Relaxed crystal structures

Pb16AuZr12Ti3O48 (P1), relaxed in r2SCAN:
{"group": "P1", "cell": {"a": 10.165, "b": 12.954, "c": 10.279, "alpha": 104.96, "beta": 69.43, "gamma": 75.29}, "sites": [["Pb", "1a", 0.002, 0, 0.9999], ["Pb", "1a", 0.7492, 0.501, 0.2526], ["Pb", "1a", 0.8805, 0.7459, 0.121], ["Pb", "1a", 0.1241, 0.2546, 0.874], ["Pb", "1a", 0.4991, -0.0019, 0.5012], ["Pb", "1a", 0.2615, 0.4956, 0.7382], ["Pb", "1a", 0.3908, 0.7355, 0.6152], ["Pb", "1a", 0.6315, 0.2642, 0.3768], ["Pb", "1a", 0.2526, -0.0013, 0.2515], ["Pb", "1a", 0.0047, 0.4985, 0.4967], ["Pb", "1a", 0.142, 0.7287, 0.3566], ["Pb", "1a", 0.3727, 0.2654, 0.1305], ["Pb", "1a", 0.7559, -0.0023, 0.7501], ["Pb", "1a", 0.4959, 0.5016, 1.0058], ["Pb", "1a", 0.644, 0.7408, 0.867], ["Pb", "1a", 0.8812, 0.2598, 0.6269], ["Zr", "1a", 0.3868, 0.0001, 0.8437], ["Zr", "1a", 0.7644, 0.7462, 0.4659], ["Zr", "1a", 0.0101, 0.2531, 0.2184], ["Zr", "1a", 0.8871, -0.0004, 0.343], ["Zr", "1a", 0.2659, 0.7479, 0.9647], ["Zr", "1a", 0.5144, 0.2504, 0.7158], ["Zr", "1a", 0.6356, 0.0014, 0.0932], ["Zr", "1a", 0.0157, 0.7457, 0.7144], ["Zr", "1a", 0.262, 0.2526, 0.4675], ["Zr", "1a", 0.1363, -0.0025, 0.5924], ["Zr", "1a", 0.5143, 0.7455, 0.2144], ["Zr", "1a", 0.7599, 0.254, 0.968], ["Au", "1a", 0.1365, 0.5001, 0.0824], ["Ti", "1a", 0.6408, 0.5004, 0.5993], ["Ti", "1a", 0.3903, 0.4994, 0.3486], ["Ti", "1a", 0.8884, 0.4984, 0.8416], ["O", "1a", 0.5178, 0.0177, 0.9513], ["O", "1a", 0.2715, 0.5227, 0.2102], ["O", "1a", 0.9141, 0.7273, 0.5542], ["O", "1a", 0.1511, 0.2421, 0.3175], ["O", "1a", 0.0895, 0.8898, 0.1359], ["O", "1a", 0.4322, 0.129, 0.756], ["O", "1a", 0.9364, 0.6122, 0.2514], ["O", "1a", 0.0981, 0.3658, 0.1247], ["O", "1a", 0.8496, 0.8568, 0.3675], ["O", "1a", 0.1828, 0.1232, 0.007], ["O", "1a", 0.176, 0.6298, 0.0236], ["O", "1a", 0.3288, 0.3925, 0.8943], ["O", "1a", 0.0187, 0.0169, 0.4506], ["O", "1a", 0.7545, 0.5099, 0.6975], ["O", "1a", 0.4098, 0.7269, 0.0606], ["O", "1a", 0.6503, 0.2423, 0.8198], ["O", "1a", 0.5884, 0.8868, 0.6353], ["O", "1a", 0.9294, 0.1304, 0.2571], ["O", "1a", 0.4434, 0.6128, 0.7478], ["O", "1a", 0.5907, 0.3719, 0.6249], ["O", "1a", 0.3505, 0.8565, 0.8696], ["O", "1a", 0.6839, 0.1257, 0.5076], ["O", "1a", 0.6761, 0.6242, 0.5147], ["O", "1a", 0.8152, 0.3887, 0.3924], ["O", "1a", 0.7866, -0.0192, 0.182], ["O", "1a", 0.5134, 0.488, 0.4407], ["O", "1a", 0.1418, 0.7535, 0.8289], ["O", "1a", 0.383, 0.2778, 0.5857], ["O", "1a", 0.3138, 0.8707, 0.3781], ["O", "1a", 0.7341, 0.1077, 0.9917], ["O", "1a", 0.2181, 0.6319, 0.5069], ["O", "1a", 0.3039, 0.3892, 0.3876], ["O", "1a", 0.0535, 0.8799, 0.6443], ["O", "1a", 0.4593, 0.1456, 0.2612], ["O", "1a", 0.4693, 0.608, 0.2549], ["O", "1a", 0.5568, 0.3729, 0.1436], ["O", "1a", 0.2853, -0.0154, 0.6839], ["O", "1a", 0.0217, 0.4819, 0.9183], ["O", "1a", 0.6456, 0.7564, 0.3244], ["O", "1a", 0.8911, 0.2707, 0.077], ["O", "1a", 0.8085, 0.8672, 0.8767], ["O", "1a", 0.2297, 0.1107, 0.4955], ["O", "1a", 0.7176, 0.6299, 1.0008], ["O", "1a", 0.8101, 0.385, 0.8811], ["O", "1a", 0.5605, 0.8752, 0.1322], ["O", "1a", 0.9618, 0.145, 0.7602], ["O", "1a", 0.9585, 0.6076, 0.7442], ["O", "1a", 0.0508, 0.3737, 0.6325]]}

Pb16Zr12Ti3OsO48 (P1), relaxed in r2SCAN:
{"group": "P1", "cell": {"a": 10.158, "b": 12.965, "c": 10.274, "alpha": 105.06, "beta": 69.53, "gamma": 75.43}, "sites": [["Pb", "1a", 0.002, 0, 0.9999], ["Pb", "1a", 0.759, 0.4995, 0.2488], ["Pb", "1a", 0.8766, 0.7467, 0.1231], ["Pb", "1a", 0.1269, 0.2471, 0.867], ["Pb", "1a", 0.5044, -0.0041, 0.4992], ["Pb", "1a", 0.293, 0.494, 0.7248], ["Pb", "1a", 0.3973, 0.741, 0.6177], ["Pb", "1a", 0.6394, 0.2576, 0.3736], ["Pb", "1a", 0.2562, -0.0005, 0.2525], ["Pb", "1a", 0.0134, 0.4986, 0.5013], ["Pb", "1a", 0.1427, 0.7164, 0.3462], ["Pb", "1a", 0.3713, 0.2708, 0.1317], ["Pb", "1a", 0.7632, -0.0086, 0.7466], ["Pb", "1a", 0.4943, 0.4984, 1.0014], ["Pb", "1a", 0.6535, 0.7369, 0.865], ["Pb", "1a", 0.8867, 0.2636, 0.6295], ["Zr", "1a", 0.3912, 0.0005, 0.8426], ["Zr", "1a", 0.7689, 0.7451, 0.463], ["Zr", "1a", 0.0141, 0.2546, 0.2161], ["Zr", "1a", 0.891, 0.0001, 0.3421], ["Zr", "1a", 0.2676, 0.7484, 0.964], ["Zr", "1a", 0.5176, 0.2505, 0.715], ["Zr", "1a", 0.6368, 0.0019, 0.0921], ["Zr", "1a", 0.0209, 0.7455, 0.7131], ["Zr", "1a", 0.267, 0.2535, 0.4664], ["Zr", "1a", 0.1386, -0.003, 0.5902], ["Zr", "1a", 0.5141, 0.745, 0.2126], ["Zr", "1a", 0.7622, 0.2542, 0.9661], ["Os", "1a", 0.1372, 0.4996, 0.0734], ["Ti", "1a", 0.6492, 0.5007, 0.5955], ["Ti", "1a", 0.3964, 0.5002, 0.3455], ["Ti", "1a", 0.9003, 0.4998, 0.8502], ["O", "1a", 0.5252, 0.0119, 0.9465], ["O", "1a", 0.2599, 0.5129, 0.1893], ["O", "1a", 0.9087, 0.7355, 0.5628], ["O", "1a", 0.1496, 0.2514, 0.3206], ["O", "1a", 0.0882, 0.8865, 0.1346], ["O", "1a", 0.4473, 0.1242, 0.7502], ["O", "1a", 0.9485, 0.6218, 0.2542], ["O", "1a", 0.0867, 0.3776, 0.1281], ["O", "1a", 0.8382, 0.865, 0.3741], ["O", "1a", 0.19, 0.1302, 0.0045], ["O", "1a", 0.1906, 0.6218, 0.0108], ["O", "1a", 0.3322, 0.3876, 0.8888], ["O", "1a", 0.0225, 0.016, 0.4497], ["O", "1a", 0.7609, 0.5065, 0.6948], ["O", "1a", 0.4125, 0.7301, 0.0587], ["O", "1a", 0.6584, 0.2491, 0.8157], ["O", "1a", 0.5827, 0.8825, 0.6321], ["O", "1a", 0.9408, 0.1284, 0.2518], ["O", "1a", 0.4503, 0.6152, 0.745], ["O", "1a", 0.583, 0.3785, 0.6253], ["O", "1a", 0.3472, 0.86, 0.8691], ["O", "1a", 0.6936, 0.1321, 0.5031], ["O", "1a", 0.6837, 0.622, 0.5113], ["O", "1a", 0.8155, 0.388, 0.39], ["O", "1a", 0.7869, -0.0122, 0.1829], ["O", "1a", 0.5119, 0.4936, 0.4408], ["O", "1a", 0.1519, 0.7498, 0.8213], ["O", "1a", 0.3959, 0.2702, 0.5758], ["O", "1a", 0.3189, 0.8745, 0.3783], ["O", "1a", 0.7355, 0.1089, 0.9885], ["O", "1a", 0.2117, 0.6269, 0.4998], ["O", "1a", 0.3101, 0.3885, 0.3822], ["O", "1a", 0.0572, 0.8818, 0.6483], ["O", "1a", 0.4592, 0.1458, 0.257], ["O", "1a", 0.457, 0.6102, 0.2527], ["O", "1a", 0.5578, 0.3761, 0.1404], ["O", "1a", 0.284, -0.0066, 0.6862], ["O", "1a", 0.0166, 0.4941, 0.9484], ["O", "1a", 0.6478, 0.7519, 0.3208], ["O", "1a", 0.8945, 0.2698, 0.0749], ["O", "1a", 0.8152, 0.8682, 0.8784], ["O", "1a", 0.2273, 0.1143, 0.4936], ["O", "1a", 0.7203, 0.6309, 1.003], ["O", "1a", 0.8221, 0.386, 0.8828], ["O", "1a", 0.5665, 0.8747, 0.1332], ["O", "1a", 0.9668, 0.1472, 0.7602], ["O", "1a", 0.9577, 0.6111, 0.7522], ["O", "1a", 0.0619, 0.3784, 0.6403]]}

Pb16CuZr12Ti3O48 (P1), relaxed in r2SCAN:
{"group": "P1", "cell": {"a": 10.138, "b": 12.922, "c": 10.256, "alpha": 105, "beta": 69.36, "gamma": 75.38}, "sites": [["Pb", "1a", 0.002, 0, 0.9999], ["Pb", "1a", 0.7747, 0.4992, 0.2447], ["Pb", "1a", 0.8965, 0.7334, 0.1146], ["Pb", "1a", 0.1324, 0.2619, 0.8788], ["Pb", "1a", 0.5028, -0.0028, 0.5001], ["Pb", "1a", 0.2613, 0.4983, 0.7495], ["Pb", "1a", 0.3979, 0.7379, 0.6164], ["Pb", "1a", 0.634, 0.258, 0.3757], ["Pb", "1a", 0.255, -0.0014, 0.2523], ["Pb", "1a", 0.0068, 0.4991, 0.5026], ["Pb", "1a", 0.1479, 0.7176, 0.3492], ["Pb", "1a", 0.3553, 0.2883, 0.1335], ["Pb", "1a", 0.7588, -0.0022, 0.7515], ["Pb", "1a", 0.4902, 0.5005, 1.005], ["Pb", "1a", 0.6489, 0.7392, 0.8671], ["Pb", "1a", 0.8861, 0.26, 0.6289], ["Zr", "1a", 0.3895, 0.0006, 0.8451], ["Zr", "1a", 0.7678, 0.7458, 0.4656], ["Zr", "1a", 0.0126, 0.2528, 0.2195], ["Zr", "1a", 0.8896, -0.0021, 0.3424], ["Zr", "1a", 0.2685, 0.7468, 0.9653], ["Zr", "1a", 0.5151, 0.2517, 0.7174], ["Zr", "1a", 0.6354, 0.0018, 0.0952], ["Zr", "1a", 0.0191, 0.7456, 0.7145], ["Zr", "1a", 0.2667, 0.2523, 0.4666], ["Zr", "1a", 0.1377, -0.0026, 0.5933], ["Zr", "1a", 0.5156, 0.7448, 0.216], ["Zr", "1a", 0.7617, 0.2544, 0.9706], ["Cu", "1a", 0.1375, 0.5001, 0.0827], ["Ti", "1a", 0.6445, 0.4993, 0.5992], ["Ti", "1a", 0.4002, 0.4987, 0.3515], ["Ti", "1a", 0.8935, 0.4982, 0.8487], ["O", "1a", 0.5216, 0.0159, 0.9512], ["O", "1a", 0.2593, 0.5081, 0.193], ["O", "1a", 0.9163, 0.7237, 0.5554], ["O", "1a", 0.15, 0.246, 0.3227], ["O", "1a", 0.0948, 0.8909, 0.1366], ["O", "1a", 0.4301, 0.1303, 0.7578], ["O", "1a", 0.9393, 0.6117, 0.2495], ["O", "1a", 0.097, 0.3677, 0.1239], ["O", "1a", 0.8549, 0.8543, 0.3662], ["O", "1a", 0.1843, 0.1225, 0.0089], ["O", "1a", 0.1775, 0.6281, 0.0198], ["O", "1a", 0.3251, 0.3908, 0.8913], ["O", "1a", 0.0182, 0.0195, 0.453], ["O", "1a", 0.7573, 0.5103, 0.6998], ["O", "1a", 0.4135, 0.7229, 0.0589], ["O", "1a", 0.6496, 0.2445, 0.8235], ["O", "1a", 0.5924, 0.8893, 0.6355], ["O", "1a", 0.9284, 0.1315, 0.2596], ["O", "1a", 0.4456, 0.6101, 0.749], ["O", "1a", 0.5999, 0.3684, 0.6228], ["O", "1a", 0.3592, 0.8534, 0.8656], ["O", "1a", 0.6838, 0.1228, 0.5063], ["O", "1a", 0.6773, 0.6259, 0.5194], ["O", "1a", 0.8215, 0.3926, 0.3933], ["O", "1a", 0.7905, -0.0194, 0.1807], ["O", "1a", 0.5162, 0.488, 0.4454], ["O", "1a", 0.1442, 0.7559, 0.8295], ["O", "1a", 0.3887, 0.2775, 0.5837], ["O", "1a", 0.3122, 0.8708, 0.3768], ["O", "1a", 0.7378, 0.1073, 0.9942], ["O", "1a", 0.2171, 0.628, 0.5039], ["O", "1a", 0.3067, 0.389, 0.3859], ["O", "1a", 0.0536, 0.8793, 0.6436], ["O", "1a", 0.4639, 0.142, 0.2688], ["O", "1a", 0.4561, 0.609, 0.2553], ["O", "1a", 0.5535, 0.3758, 0.1445], ["O", "1a", 0.2892, -0.0203, 0.6823], ["O", "1a", 0.0186, 0.4877, 0.9386], ["O", "1a", 0.6398, 0.756, 0.3318], ["O", "1a", 0.8895, 0.2733, 0.082], ["O", "1a", 0.8108, 0.8663, 0.8762], ["O", "1a", 0.2284, 0.1123, 0.499], ["O", "1a", 0.7194, 0.6294, 1.0057], ["O", "1a", 0.8123, 0.3858, 0.8852], ["O", "1a", 0.5586, 0.8746, 0.1335], ["O", "1a", 0.9598, 0.1439, 0.7622], ["O", "1a", 0.9598, 0.6087, 0.7525], ["O", "1a", 0.0547, 0.3754, 0.6414]]}

Pb16PdZr12Ti3O48 (P1), relaxed in r2SCAN:
{"group": "P1", "cell": {"a": 10.148, "b": 12.957, "c": 10.269, "alpha": 105, "beta": 69.5, "gamma": 75.36}, "sites": [["Pb", "1a", 0.002, 0, 0.9999], ["Pb", "1a", 0.775, 0.4979, 0.244], ["Pb", "1a", 0.8843, 0.7423, 0.119], ["Pb", "1a", 0.1297, 0.2521, 0.8738], ["Pb", "1a", 0.5018, -0.0041, 0.4995], ["Pb", "1a", 0.2855, 0.4956, 0.7306], ["Pb", "1a", 0.399, 0.7382, 0.6164], ["Pb", "1a", 0.6394, 0.257, 0.3741], ["Pb", "1a", 0.2578, -0.002, 0.2522], ["Pb", "1a", 0.0141, 0.4976, 0.4997], ["Pb", "1a", 0.1481, 0.7162, 0.3474], ["Pb", "1a", 0.3652, 0.2774, 0.1321], ["Pb", "1a", 0.7633, -0.0067, 0.7491], ["Pb", "1a", 0.4941, 0.4978, 1.0005], ["Pb", "1a", 0.6524, 0.7367, 0.8658], ["Pb", "1a", 0.8882, 0.261, 0.6288], ["Zr", "1a", 0.3922, -0.0013, 0.8426], ["Zr", "1a", 0.7693, 0.7446, 0.4641], ["Zr", "1a", 0.0153, 0.2513, 0.2173], ["Zr", "1a", 0.8928, -0.0032, 0.3408], ["Zr", "1a", 0.2703, 0.7467, 0.9631], ["Zr", "1a", 0.5195, 0.2482, 0.7133], ["Zr", "1a", 0.6374, 0.0004, 0.0926], ["Zr", "1a", 0.0224, 0.7433, 0.7118], ["Zr", "1a", 0.2687, 0.2512, 0.4656], ["Zr", "1a", 0.1394, -0.0046, 0.5906], ["Zr", "1a", 0.5169, 0.7424, 0.2125], ["Zr", "1a", 0.763, 0.2529, 0.9674], ["Pd", "1a", 0.1387, 0.498, 0.0714], ["Ti", "1a", 0.6506, 0.4981, 0.5958], ["Ti", "1a", 0.4026, 0.4971, 0.3478], ["Ti", "1a", 0.9, 0.4971, 0.8473], ["O", "1a", 0.5278, 0.0086, 0.945], ["O", "1a", 0.2579, 0.5065, 0.1858], ["O", "1a", 0.9147, 0.728, 0.5567], ["O", "1a", 0.151, 0.2476, 0.3214], ["O", "1a", 0.092, 0.8864, 0.1327], ["O", "1a", 0.4425, 0.1242, 0.7517], ["O", "1a", 0.9458, 0.6128, 0.2475], ["O", "1a", 0.091, 0.3695, 0.1235], ["O", "1a", 0.8485, 0.8572, 0.3676], ["O", "1a", 0.1905, 0.1245, 0.0058], ["O", "1a", 0.189, 0.6235, 0.0123], ["O", "1a", 0.3295, 0.3873, 0.8874], ["O", "1a", 0.0258, 0.0127, 0.4467], ["O", "1a", 0.7628, 0.5045, 0.6959], ["O", "1a", 0.416, 0.7267, 0.057], ["O", "1a", 0.6535, 0.2481, 0.82], ["O", "1a", 0.5886, 0.8822, 0.6312], ["O", "1a", 0.9385, 0.1272, 0.2543], ["O", "1a", 0.4521, 0.6115, 0.7456], ["O", "1a", 0.5902, 0.3732, 0.6241], ["O", "1a", 0.3545, 0.8551, 0.8658], ["O", "1a", 0.6929, 0.1265, 0.5049], ["O", "1a", 0.6862, 0.6203, 0.5121], ["O", "1a", 0.8195, 0.3866, 0.3904], ["O", "1a", 0.7895, -0.016, 0.1818], ["O", "1a", 0.5146, 0.4901, 0.4449], ["O", "1a", 0.1546, 0.7478, 0.8193], ["O", "1a", 0.3962, 0.2701, 0.5768], ["O", "1a", 0.3214, 0.8717, 0.3765], ["O", "1a", 0.7352, 0.1076, 0.9909], ["O", "1a", 0.2151, 0.623, 0.4982], ["O", "1a", 0.3126, 0.3858, 0.3817], ["O", "1a", 0.0621, 0.8754, 0.6397], ["O", "1a", 0.4608, 0.1406, 0.2605], ["O", "1a", 0.4539, 0.6086, 0.2531], ["O", "1a", 0.5563, 0.3755, 0.1414], ["O", "1a", 0.288, -0.0146, 0.6834], ["O", "1a", 0.0212, 0.4887, 0.9421], ["O", "1a", 0.6506, 0.7483, 0.3203], ["O", "1a", 0.8949, 0.2658, 0.0757], ["O", "1a", 0.8185, 0.8667, 0.8757], ["O", "1a", 0.2285, 0.112, 0.4961], ["O", "1a", 0.7226, 0.6255, 1.0012], ["O", "1a", 0.8231, 0.3824, 0.8816], ["O", "1a", 0.5705, 0.8699, 0.1298], ["O", "1a", 0.9622, 0.1415, 0.7592], ["O", "1a", 0.9606, 0.6082, 0.7511], ["O", "1a", 0.0612, 0.3756, 0.6398]]}

AgPb16Zr12Ti3O48 (P1), relaxed in r2SCAN:
{"group": "P1", "cell": {"a": 10.163, "b": 12.949, "c": 10.28, "alpha": 104.98, "beta": 69.42, "gamma": 75.35}, "sites": [["Pb", "1a", 0.002, 0, 0.9999], ["Pb", "1a", 0.7526, 0.5008, 0.2516], ["Pb", "1a", 0.8859, 0.7402, 0.1177], ["Pb", "1a", 0.1259, 0.2577, 0.8762], ["Pb", "1a", 0.4991, -0.0014, 0.5012], ["Pb", "1a", 0.2585, 0.4976, 0.7439], ["Pb", "1a", 0.3921, 0.7345, 0.6143], ["Pb", "1a", 0.6306, 0.263, 0.3767], ["Pb", "1a", 0.2528, -0.0009, 0.2518], ["Pb", "1a", 0.0054, 0.4985, 0.4968], ["Pb", "1a", 0.1425, 0.7312, 0.3578], ["Pb", "1a", 0.3748, 0.2631, 0.1286], ["Pb", "1a", 0.7564, -0.0013, 0.7507], ["Pb", "1a", 0.4981, 0.501, 1.0025], ["Pb", "1a", 0.6472, 0.7393, 0.8656], ["Pb", "1a", 0.8821, 0.2587, 0.6265], ["Zr", "1a", 0.3872, 0.0002, 0.8436], ["Zr", "1a", 0.7643, 0.7466, 0.4667], ["Zr", "1a", 0.0106, 0.2524, 0.2191], ["Zr", "1a", 0.8878, -0.0017, 0.342], ["Zr", "1a", 0.2674, 0.7482, 0.9642], ["Zr", "1a", 0.5157, 0.2501, 0.7151], ["Zr", "1a", 0.6366, 0.0004, 0.093], ["Zr", "1a", 0.0167, 0.7453, 0.7138], ["Zr", "1a", 0.2626, 0.2527, 0.4675], ["Zr", "1a", 0.137, -0.0023, 0.5928], ["Zr", "1a", 0.5151, 0.7453, 0.2142], ["Zr", "1a", 0.7609, 0.2541, 0.9684], ["Ag", "1a", 0.138, 0.4998, 0.0835], ["Ti", "1a", 0.6418, 0.4998, 0.5988], ["Ti", "1a", 0.3918, 0.4985, 0.3486], ["Ti", "1a", 0.8894, 0.4976, 0.8415], ["O", "1a", 0.5183, 0.0181, 0.9513], ["O", "1a", 0.2728, 0.5258, 0.2082], ["O", "1a", 0.9147, 0.7263, 0.5538], ["O", "1a", 0.1518, 0.2409, 0.3177], ["O", "1a", 0.0904, 0.8898, 0.1351], ["O", "1a", 0.4317, 0.1294, 0.7563], ["O", "1a", 0.9343, 0.6108, 0.2498], ["O", "1a", 0.1027, 0.3637, 0.1231], ["O", "1a", 0.8518, 0.8549, 0.3657], ["O", "1a", 0.1836, 0.123, 0.0075], ["O", "1a", 0.1732, 0.6303, 0.0208], ["O", "1a", 0.3302, 0.3929, 0.8918], ["O", "1a", 0.0195, 0.0161, 0.4499], ["O", "1a", 0.7551, 0.5097, 0.6972], ["O", "1a", 0.4091, 0.7257, 0.0612], ["O", "1a", 0.6509, 0.2416, 0.8198], ["O", "1a", 0.5893, 0.8876, 0.6351], ["O", "1a", 0.9298, 0.1302, 0.2574], ["O", "1a", 0.444, 0.6117, 0.748], ["O", "1a", 0.5944, 0.3702, 0.6231], ["O", "1a", 0.3522, 0.8558, 0.8682], ["O", "1a", 0.6848, 0.1242, 0.5073], ["O", "1a", 0.676, 0.6245, 0.5158], ["O", "1a", 0.8175, 0.3898, 0.3917], ["O", "1a", 0.7869, -0.0183, 0.1821], ["O", "1a", 0.5142, 0.4875, 0.4404], ["O", "1a", 0.1425, 0.7531, 0.8285], ["O", "1a", 0.3859, 0.2762, 0.5833], ["O", "1a", 0.3143, 0.8702, 0.3781], ["O", "1a", 0.7345, 0.1077, 0.9922], ["O", "1a", 0.2181, 0.6308, 0.5064], ["O", "1a", 0.3045, 0.3883, 0.3854], ["O", "1a", 0.0547, 0.879, 0.6429], ["O", "1a", 0.46, 0.1447, 0.261], ["O", "1a", 0.4664, 0.6075, 0.2544], ["O", "1a", 0.5569, 0.3725, 0.1431], ["O", "1a", 0.2863, -0.0163, 0.6835], ["O", "1a", 0.0199, 0.4826, 0.9206], ["O", "1a", 0.645, 0.7544, 0.3254], ["O", "1a", 0.8922, 0.2714, 0.0773], ["O", "1a", 0.8091, 0.867, 0.8764], ["O", "1a", 0.2302, 0.1106, 0.4957], ["O", "1a", 0.7168, 0.6289, 1.001], ["O", "1a", 0.8108, 0.384, 0.8804], ["O", "1a", 0.5603, 0.8745, 0.1322], ["O", "1a", 0.9611, 0.1438, 0.76], ["O", "1a", 0.9571, 0.6083, 0.7457], ["O", "1a", 0.0518, 0.3738, 0.6328]]}

Pb16Zr12Ti3RuO48 (P1), relaxed in r2SCAN:
{"group": "P1", "cell": {"a": 10.151, "b": 12.961, "c": 10.272, "alpha": 105.08, "beta": 69.53, "gamma": 75.43}, "sites": [["Pb", "1a", 0.002, 0, 0.9999], ["Pb", "1a", 0.7612, 0.5011, 0.2494], ["Pb", "1a", 0.8816, 0.7436, 0.1218], ["Pb", "1a", 0.1284, 0.2498, 0.8689], ["Pb", "1a", 0.5041, -0.003, 0.4999], ["Pb", "1a", 0.2854, 0.4958, 0.7319], ["Pb", "1a", 0.3972, 0.7404, 0.6176], ["Pb", "1a", 0.6376, 0.2586, 0.3749], ["Pb", "1a", 0.2566, -0.0003, 0.253], ["Pb", "1a", 0.0123, 0.4993, 0.5012], ["Pb", "1a", 0.1435, 0.7169, 0.3465], ["Pb", "1a", 0.3721, 0.2713, 0.132], ["Pb", "1a", 0.7629, -0.0064, 0.7481], ["Pb", "1a", 0.4934, 0.499, 1.0022], ["Pb", "1a", 0.6533, 0.7375, 0.8654], ["Pb", "1a", 0.8867, 0.2637, 0.6298], ["Zr", "1a", 0.3911, 0.0012, 0.8433], ["Zr", "1a", 0.7683, 0.7464, 0.4646], ["Zr", "1a", 0.0137, 0.2545, 0.2172], ["Zr", "1a", 0.8912, 0.0001, 0.3424], ["Zr", "1a", 0.2684, 0.749, 0.9645], ["Zr", "1a", 0.5183, 0.2511, 0.7153], ["Zr", "1a", 0.6371, 0.0021, 0.0927], ["Zr", "1a", 0.021, 0.7461, 0.7135], ["Zr", "1a", 0.2669, 0.2544, 0.467], ["Zr", "1a", 0.1387, -0.0022, 0.5912], ["Zr", "1a", 0.5146, 0.7456, 0.2137], ["Zr", "1a", 0.7629, 0.2551, 0.9672], ["Ru", "1a", 0.1382, 0.4999, 0.0756], ["Ti", "1a", 0.6484, 0.5009, 0.5966], ["Ti", "1a", 0.3978, 0.5007, 0.347], ["Ti", "1a", 0.8998, 0.5003, 0.8501], ["O", "1a", 0.5249, 0.0136, 0.9476], ["O", "1a", 0.259, 0.5138, 0.1907], ["O", "1a", 0.9105, 0.7343, 0.5618], ["O", "1a", 0.1501, 0.2524, 0.3209], ["O", "1a", 0.0892, 0.8875, 0.1351], ["O", "1a", 0.4451, 0.1261, 0.7517], ["O", "1a", 0.9477, 0.6212, 0.254], ["O", "1a", 0.0898, 0.3773, 0.1253], ["O", "1a", 0.8409, 0.8639, 0.3732], ["O", "1a", 0.19, 0.1308, 0.0053], ["O", "1a", 0.1882, 0.6234, 0.0127], ["O", "1a", 0.3327, 0.3895, 0.8888], ["O", "1a", 0.0225, 0.0166, 0.4504], ["O", "1a", 0.7607, 0.5078, 0.6959], ["O", "1a", 0.413, 0.7297, 0.0591], ["O", "1a", 0.6578, 0.2492, 0.8171], ["O", "1a", 0.5844, 0.8847, 0.6333], ["O", "1a", 0.9406, 0.1293, 0.2535], ["O", "1a", 0.4496, 0.6149, 0.7462], ["O", "1a", 0.5872, 0.377, 0.6244], ["O", "1a", 0.349, 0.8599, 0.8692], ["O", "1a", 0.6926, 0.1312, 0.5037], ["O", "1a", 0.6829, 0.6236, 0.5133], ["O", "1a", 0.818, 0.39, 0.3904], ["O", "1a", 0.7876, -0.0116, 0.1831], ["O", "1a", 0.5142, 0.4937, 0.4412], ["O", "1a", 0.151, 0.7511, 0.823], ["O", "1a", 0.3954, 0.2717, 0.577], ["O", "1a", 0.3189, 0.8748, 0.3787], ["O", "1a", 0.7359, 0.1098, 0.9899], ["O", "1a", 0.2133, 0.6278, 0.5008], ["O", "1a", 0.311, 0.3891, 0.3828], ["O", "1a", 0.0572, 0.8824, 0.6489], ["O", "1a", 0.4597, 0.1462, 0.2582], ["O", "1a", 0.4572, 0.6107, 0.2535], ["O", "1a", 0.5575, 0.3768, 0.141], ["O", "1a", 0.2851, -0.0075, 0.686], ["O", "1a", 0.0186, 0.4939, 0.9457], ["O", "1a", 0.6476, 0.7523, 0.3222], ["O", "1a", 0.8947, 0.2714, 0.0762], ["O", "1a", 0.815, 0.8689, 0.8784], ["O", "1a", 0.2275, 0.115, 0.4945], ["O", "1a", 0.7211, 0.6308, 1.0032], ["O", "1a", 0.8218, 0.3865, 0.8831], ["O", "1a", 0.5656, 0.8753, 0.1335], ["O", "1a", 0.9661, 0.1474, 0.7609], ["O", "1a", 0.9582, 0.6115, 0.7524], ["O", "1a", 0.0611, 0.3791, 0.6407]]}
